Relaxed structures: Fm-3m LaMg3(110) on Fm-3m Cu(110)

2 cells of LaMg3(110) on 9 of Cu(110), with [001] along [1-10]; the film is strained by +1.4% and +1.4% in the plane and −0.8% along its normal. The learned potential PET-MAD placed the film on the substrate, for up to three pairs of terminations. DFT then relaxed up to 6 Å on each side of the interface, with the rest of the substrate held and the rest of the film rigid, and the same atoms of each slab alone.

The interface (90 Cu, 10 La and 30 Mg atoms), relaxed in r2SCAN+rVV10:
130
Lattice="7.5718 0 0 0 10.7081 0 0 0 38.4" pbc="T T F"
Cu 1.266 1.783 7.35
Cu 3.789 1.783 7.35
Cu 6.313 1.783 7.35
Cu 1.266 5.352 7.35
Cu 3.789 5.352 7.35
Cu 6.313 5.352 7.35
Cu 1.266 8.921 7.35
Cu 3.789 8.921 7.35
Cu 6.313 8.921 7.35
Cu 0.004 3.568 8.485
Cu 2.528 3.568 8.485
Cu 5.052 3.568 8.485
Cu 0.004 7.137 8.485
Cu 2.528 7.137 8.485
Cu 5.052 7.137 8.485
Cu 0.004 10.706 8.485
Cu 2.528 10.706 8.485
Cu 5.052 10.706 8.485
Cu 1.267 1.785 9.783
Cu 3.791 1.785 9.783
Cu 6.315 1.785 9.783
Cu 1.267 5.354 9.783
Cu 3.791 5.354 9.783
Cu 6.315 5.354 9.783
Cu 1.267 8.924 9.783
Cu 3.791 8.924 9.783
Cu 6.315 8.924 9.783
Cu 0.001 0 11.018
Cu 2.525 0 11.018
Cu 5.049 0 11.018
Cu 0.001 3.569 11.018
Cu 2.525 3.569 11.018
Cu 5.049 3.569 11.018
Cu 0.001 7.139 11.018
Cu 2.525 7.139 11.018
Cu 5.049 7.139 11.018
Cu 1.262 1.785 12.256
Cu 3.786 1.785 12.256
Cu 6.31 1.785 12.256
Cu 1.262 5.354 12.256
Cu 3.786 5.354 12.256
Cu 6.31 5.354 12.256
Cu 1.262 8.924 12.256
Cu 3.786 8.924 12.256
Cu 6.31 8.924 12.256
Cu 0.002 3.585 13.518
Cu 2.521 3.585 13.518
Cu 5.048 3.59 13.503
Cu 2.526 7.138 13.517
Cu 5.048 7.138 13.538
Cu 7.569 7.138 13.516
Cu 0.002 10.692 13.517
Cu 2.521 10.692 13.517
Cu 5.048 10.687 13.504
Cu 3.777 1.785 14.726
Cu 6.317 1.785 14.727
Cu 1.261 1.785 14.785
Cu 1.261 5.388 14.783
Cu 3.786 5.379 14.798
Cu 6.308 5.379 14.798
Cu 1.261 8.888 14.782
Cu 3.787 8.896 14.798
Cu 6.308 8.897 14.797
Cu 0.02 3.617 16.002
Cu 2.503 3.617 16.001
Cu 5.047 3.579 15.961
Cu 2.532 7.137 16.049
Cu 7.563 7.137 16.048
Cu 0.019 10.659 16
Cu 2.503 10.659 15.999
Cu 5.047 10.698 15.962
Cu 5.047 7.137 16.108
Cu 3.655 1.784 17.141
Cu 6.441 1.784 17.142
Cu 1.262 1.784 17.326
Cu 1.262 5.375 17.343
Cu 1.262 8.9 17.338
Cu 3.814 5.335 17.384
Cu 6.28 5.335 17.382
Cu 3.816 8.939 17.381
Cu 6.278 8.94 17.379
Cu 5.048 3.234 18.347
Cu 5.048 0.336 18.35
Cu 2.53 3.597 18.495
Cu 7.567 3.6 18.496
Cu 2.522 7.141 18.521
Cu 7.57 7.141 18.517
Cu 2.53 10.675 18.492
Cu 7.567 10.672 18.492
Cu 5.047 7.132 18.701
Mg 3.299 1.777 20.195
Mg 6.81 1.777 20.194
La 5.056 4.683 20.526
La 5.056 9.568 20.512
Mg 1.268 4.658 20.575
Mg 1.268 9.579 20.554
Mg 3.099 7.123 20.932
Mg 7.013 7.123 20.933
La 1.269 1.741 23.064
Mg 5.056 1.77 23.104
Mg 3.147 4.47 23.206
Mg 6.965 4.471 23.207
Mg 3.168 9.769 23.198
Mg 6.943 9.769 23.199
Mg 5.056 7.122 23.343
La 1.27 7.141 23.415
Mg 3.187 1.779 25.856
Mg 6.925 1.78 25.856
Mg 1.27 4.456 25.855
La 5.055 4.455 25.855
Mg 3.187 7.133 25.856
Mg 6.925 7.134 25.856
Mg 1.27 9.81 25.855
La 5.055 9.809 25.855
Mg 3.151 4.456 28.401
Mg 6.958 4.457 28.403
Mg 3.151 9.81 28.401
Mg 6.958 9.811 28.403
La 1.266 1.781 28.497
Mg 5.056 1.775 28.477
La 1.266 7.135 28.497
Mg 5.056 7.129 28.477
Mg 1.265 4.455 30.835
Mg 1.265 9.809 30.835
La 5.052 4.454 30.976
La 5.052 9.808 30.976
Mg 3.1 1.779 31.158
Mg 7.006 1.778 31.154
Mg 3.1 7.133 31.158
Mg 7.006 7.132 31.154

The strained slab of Fm-3m LaMg3(110) alone (10 La and 30 Mg atoms), relaxed in r2SCAN+rVV10:
40
Lattice="7.5718 0 0 0 10.7081 0 0 0 24" pbc="T T F"
Mg 3.133 1.768 6.636
Mg 6.984 1.768 6.638
Mg 3.117 7.122 6.63
Mg 7 7.121 6.632
La 5.058 4.45 6.789
La 5.059 9.793 6.79
Mg 1.274 4.442 6.977
Mg 1.273 9.801 6.977
La 1.274 1.767 9.317
Mg 5.059 1.767 9.346
La 1.274 7.121 9.318
Mg 5.059 7.122 9.342
Mg 3.146 4.443 9.426
Mg 6.972 4.443 9.425
Mg 3.146 9.799 9.426
Mg 6.973 9.799 9.426
Mg 3.192 1.769 12.009
Mg 6.929 1.77 12.008
Mg 1.275 4.446 12.007
La 5.059 4.446 12.008
Mg 3.192 7.123 12.009
Mg 6.929 7.125 12.008
Mg 1.275 9.8 12.007
La 5.059 9.8 12.008
La 1.27 1.771 14.65
Mg 5.06 1.765 14.63
Mg 3.156 4.446 14.553
Mg 6.963 4.447 14.556
La 1.27 7.125 14.65
Mg 5.06 7.119 14.63
Mg 3.156 9.8 14.553
Mg 6.963 9.802 14.556
Mg 1.27 4.446 16.988
Mg 1.27 9.8 16.988
La 5.057 4.444 17.129
La 5.057 9.798 17.129
Mg 3.104 1.77 17.31
Mg 7.011 1.768 17.307
Mg 3.104 7.124 17.31
Mg 7.011 7.122 17.307
